Relaxed crystal structures

AgC4N3 (Ima2), relaxed in HSE06+D3:
{"group": "Ima2", "cell": {"a": 7.895, "b": 9.836, "c": 6.371}, "sites": [["Ag", "4b", 0.25, 0.1344, 0], ["C", "4b", 0.25, 0.5523, 0.0725], ["C", "4b", 0.25, 0.6232, 0.883], ["C", "8c", 0.0967, 0.6564, 0.7876], ["N", "4b", 0.25, 0.0059, 0.7295], ["N", "8c", 0.0313, 0.1835, 0.2105]]}
